Relaxed structures: amorphous Zr50Ti39Bi11 oxide

A learned potential made each cell by melting and quenching, and DFT then relaxed it at 0 K.

A cell of the glass, with its volume free (Bi4O66Ti13Zr17), relaxed in r2SCAN+rVV10:
100
Lattice="10.8634 0 0 0 10.8634 0 0 0 10.8634" pbc="T T T"
O 7.432 9.68 0.015
O 2.072 3.229 0.222
O 0.15 5.573 0.507
O 2.914 10.162 0.468
Ti 3.906 6.752 0.586
Bi 4.3 2.645 1.005
Bi 9.08 2.315 1.216
O 8.335 4.642 1.177
O 3.372 5.169 1.56
O 10.588 8.256 1.678
O 1.066 0.142 1.792
Zr 1.221 4.341 1.778
O 5.074 9.906 1.827
O 3.455 7.909 2.013
Zr 7.075 10.228 1.997
O 8.953 0.188 2.133
O 0.001 2.879 2.146
O 5.768 6.06 2.399
Zr 2.816 9.912 2.605
O 5.515 3.574 2.681
Zr 7.493 5.011 3.004
O 8.185 3.011 3.143
O 7.086 8.619 3.088
O 2.68 3.469 3.227
Ti 4.209 4.723 3.291
Zr 5.13 7.82 3.276
Zr 10.547 10.551 3.314
O 0.834 5.579 3.435
Zr 10.692 7.383 3.527
O 1.271 9.038 3.506
O 6.557 0.588 3.631
O 3.65 0.898 3.562
O 8.738 6.528 3.628
O 3.876 6.348 4.202
O 4.24 9.407 4.188
O 1.118 0.665 4.432
O 9.614 9.027 4.383
Ti 2.268 2.096 4.487
Ti 5.011 0.21 4.656
O 9.367 0.878 4.739
Zr 7.669 2.135 4.819
O 7.323 4.425 5.027
O 6.1 7.195 5.046
Zr 7.843 8.227 5.074
O 0.811 2.954 5.206
O 4.414 4.151 5.223
O 0.521 7.265 5.504
Bi 1.171 5.165 5.59
O 5.746 1.813 5.657
O 9.998 4.937 5.89
O 6.792 9.794 5.859
Zr 4.772 6.033 6.128
Zr 10.744 1.294 6.196
O 3.048 1.948 6.188
O 4.345 10.508 6.424
O 8.677 2.755 6.505
Ti 8.36 5.121 6.483
O 8.644 7.069 6.536
Ti 4.662 2.933 6.747
O 3.286 7.002 7.044
O 1.138 10.734 6.973
Bi 10.58 8.285 7.225
O 6.457 5.643 7.312
Ti 5.773 9.792 7.424
O 9.408 0.675 7.734
O 4.185 4.613 7.687
Zr 2.91 0.343 7.764
O 0.138 2.563 7.835
O 6.262 3.183 7.891
O 5.99 8.162 8.107
O 4.311 1.812 8.318
Ti 9.193 2.702 8.282
O 8.741 4.571 8.325
O 6.638 0.148 8.491
O 1.748 4.36 8.584
O 0.653 6.92 8.579
O 8.562 8.955 8.562
Zr 2.663 6.108 8.68
Ti 5.786 4.849 8.887
O 4.108 9.975 8.916
Ti 6.008 1.843 9.23
Zr 8.652 10.756 9.369
O 1.846 1.161 9.461
Ti 1.101 2.989 9.498
O 7.95 1.973 9.579
Zr 7.189 7.905 9.716
O 4.382 5.792 9.848
O 7.041 5.858 9.913
O 0.585 9.402 9.887
O 10.202 3.399 10.064
O 5.59 3.41 10.317
Zr 9.076 5.21 10.312
O 9.188 7.205 10.281
O 2.375 7.131 10.549
O 10.177 0.708 10.578
Ti 4.598 9.924 10.743
Ti 1.011 0.041 10.756
O 5.385 0.855 10.823
Zr 0.28 7.586 10.771
O 5.238 8.095 10.8

A cell of the glass, with its volume free (Bi4O68Ti14Zr17), relaxed in r2SCAN+rVV10:
103
Lattice="10.8784 0 0 0 10.8784 0 0 0 10.8784" pbc="T T T"
O 10.009 2.804 0.004
O 3.687 4.793 0.068
O 4.262 2.058 0.31
O 2.437 7.1 0.487
Ti 9.626 4.735 0.605
O 3.095 9.639 0.605
O 0.518 0.372 0.718
O 1.903 2.996 0.677
O 6.48 3.625 0.693
O 9.191 6.599 0.726
O 7.222 8.945 1.21
O 6.817 1.215 1.326
Zr 2.088 5.135 1.331
O 6.487 6.184 1.405
Zr 5.237 9.894 1.393
Ti 10.342 9.975 1.447
O 0.628 8.543 1.54
Zr 10.774 2.131 1.768
Ti 7.764 7.194 1.944
Ti 2.503 8.477 1.989
Zr 3.341 2.197 2.075
O 8.737 3.662 2.076
Ti 7.049 2.748 2.247
O 0.188 4.301 2.158
O 9.45 0.55 2.324
O 4.363 8.381 2.51
O 4.268 0.428 2.573
O 1.534 1.564 2.829
O 3.019 4.101 2.801
O 1.941 6.617 3.011
O 5.4 2.968 3.124
O 9.172 6.197 3.105
O 9.445 8.969 3.105
O 2.05 9.482 3.427
O 6.277 9.967 3.441
Ti 9.84 4.547 3.666
O 7.185 7.394 3.72
Zr 8.242 10.464 3.802
O 7.563 1.654 3.961
O 10.395 2.617 4.007
O 4.807 6.061 4.039
Zr 5.318 7.965 4.32
Zr 4.34 4.231 4.377
Bi 5.113 0.764 4.613
O 3.265 2.162 4.639
Zr 9.325 7.496 4.625
Ti 1.389 1.924 4.702
O 8.388 4.097 4.701
Ti 1.623 6.436 4.788
O 10.84 5.543 4.902
Ti 8.795 2.378 5.163
O 1.001 0.295 5.32
O 0.431 8.069 5.325
O 8 9.046 5.34
O 4.223 9.81 5.317
O 9.284 0.457 5.42
O 2.602 4.952 5.445
Zr 2.225 9.471 5.353
O 3.081 7.537 5.505
O 0.793 2.809 6.147
O 5.104 4.296 6.293
O 5.625 7.334 6.336
O 8.938 6.893 6.614
Ti 10.404 10.812 6.832
O 8.234 2.54 6.893
Zr 3.887 6.057 6.932
Zr 7.247 8.254 7.056
O 5.376 1.334 7.191
O 1.508 6.414 7.159
Zr 1.153 4.341 7.307
O 1.176 9.785 7.269
Zr 6.334 3.133 7.548
O 9.504 9.375 7.491
Zr 0.212 7.92 7.582
O 9.948 4.486 7.693
O 6.312 9.794 7.885
O 7.071 5.041 7.961
O 3.067 4.434 8.065
O 10.336 0.993 8.256
Ti 8.681 5.782 8.272
Ti 4.899 0.031 8.451
O 3.572 9.584 8.709
O 3.268 1.24 8.848
O 4.054 6.809 8.768
Zr 9.59 2.813 8.915
O 0.988 3.151 8.936
O 10.102 6.936 8.997
O 7.562 7.465 8.953
O 7.532 2.186 9.321
O 5.225 3.302 9.252
O 1.342 8.349 9.369
Bi 1.695 10.697 9.45
Zr 3.013 3.119 9.705
O 8.726 4.685 9.89
Ti 3.533 8.112 9.957
Bi 7.679 9.396 9.978
O 5.637 0.128 10.175
Bi 5.699 5.446 10.378
Ti 6.117 2.067 10.556
O 5.138 8.312 10.684
Zr 0.168 7.403 10.762
O 9.738 9.221 10.771
O 0.454 5.386 10.87

A cell of the glass, with its volume free (Bi4O66Ti13Zr17), relaxed in r2SCAN+rVV10:
100
Lattice="10.7604 0 0 0 10.7604 0 0 0 10.7604" pbc="T T T"
O 6.159 6.741 0.023
O 8.994 6.573 0.237
Ti 0.667 10.1 0.197
O 3.844 5.03 0.389
O 1.878 8.842 0.441
O 8.771 0.496 0.555
O 0.934 1.214 0.553
Zr 9.876 2.199 0.75
O 6.455 4.281 0.691
Ti 4.519 6.901 0.766
Ti 1.84 4.599 0.927
O 4.553 8.903 0.883
Ti 7.561 5.846 1.096
O 3.602 1.127 1.238
Zr 4.682 3.152 1.165
Zr 8.978 8.67 1.276
O 6.135 10.673 1.422
O 0.495 3.545 1.804
O 1.951 6.197 1.76
O 0.053 9.723 1.957
Ti 4.304 10.402 2.08
O 7.555 7.386 2.189
O 3 3.725 2.428
Ti 7.453 0.816 2.456
O 8.786 2.241 2.497
O 4.608 6.526 2.541
Zr 1.407 8.046 2.515
O 5.874 2.225 2.578
O 8.328 4.982 2.623
O 10.152 7.515 2.697
O 2.837 9.531 2.873
O 8.466 9.904 2.867
Zr 1.425 2.629 3.463
Zr 3.469 5.39 3.722
O 0.985 0.699 3.818
O 4.652 0.003 3.906
Ti 8.719 3.663 3.873
Zr 8.624 6.768 3.933
O 1.995 6.771 4.128
Zr 10.13 10.069 4.143
O 7.243 0.827 4.205
O 4.905 4.081 4.363
O 3.178 1.802 4.493
O 10.354 3.035 4.482
O 1.056 9.036 4.547
Zr 5.464 1.932 4.62
Ti 2.734 10.561 4.608
O 6.782 6.5 4.668
O 1.945 4.048 4.87
O 9.3 5.175 4.956
O 7.359 3.232 5.06
O 9.154 8.317 5.245
Bi 5.592 8.224 5.403
O 4.206 6.48 5.47
O 3.454 9.111 5.692
O 9.838 0.163 5.912
Zr 2.038 7.614 5.944
Zr 0.17 4.453 6.141
Bi 5.905 5.027 6.113
O 2.3 0.449 6.38
O 0.262 6.585 6.377
Zr 2.69 2.613 6.484
O 4.739 2.715 6.518
O 6.249 0.759 6.555
Bi 8.187 1.752 6.694
O 0.639 2.358 6.799
Ti 9.854 8.081 6.997
O 6.363 7.236 7.146
O 0.658 9.002 7.255
Zr 0.524 0.426 7.391
O 2.066 4.435 7.378
O 9.75 4.237 7.683
O 2.764 6.983 7.733
O 8.427 9.2 7.982
O 6.882 2.9 8.204
Zr 5.268 1.514 8.254
O 9.279 6.95 8.311
O 3.191 1.967 8.396
O 9.61 0.916 8.634
O 4.906 4.855 8.559
Zr 7.23 7.48 8.91
Zr 2.969 5.335 8.958
Bi 3.141 8.821 8.973
O 7.569 5.403 9.139
O 5.399 8.668 9.06
O 1.516 0.075 9.263
O 6.821 0.359 9.289
Zr 9.78 5.227 9.381
Ti 8.562 10.41 9.417
Ti 6.309 4.116 9.483
O 4.268 0.141 9.683
O 1.036 5.2 10.046
O 5.229 2.555 10.106
O 3.32 7.064 10.106
Ti 2.696 1.372 10.163
O 10.006 9.222 10.215
Ti 5.8 9.906 10.382
O 9.174 3.644 10.456
O 7.508 8.961 10.502
O 2.59 3.122 10.588
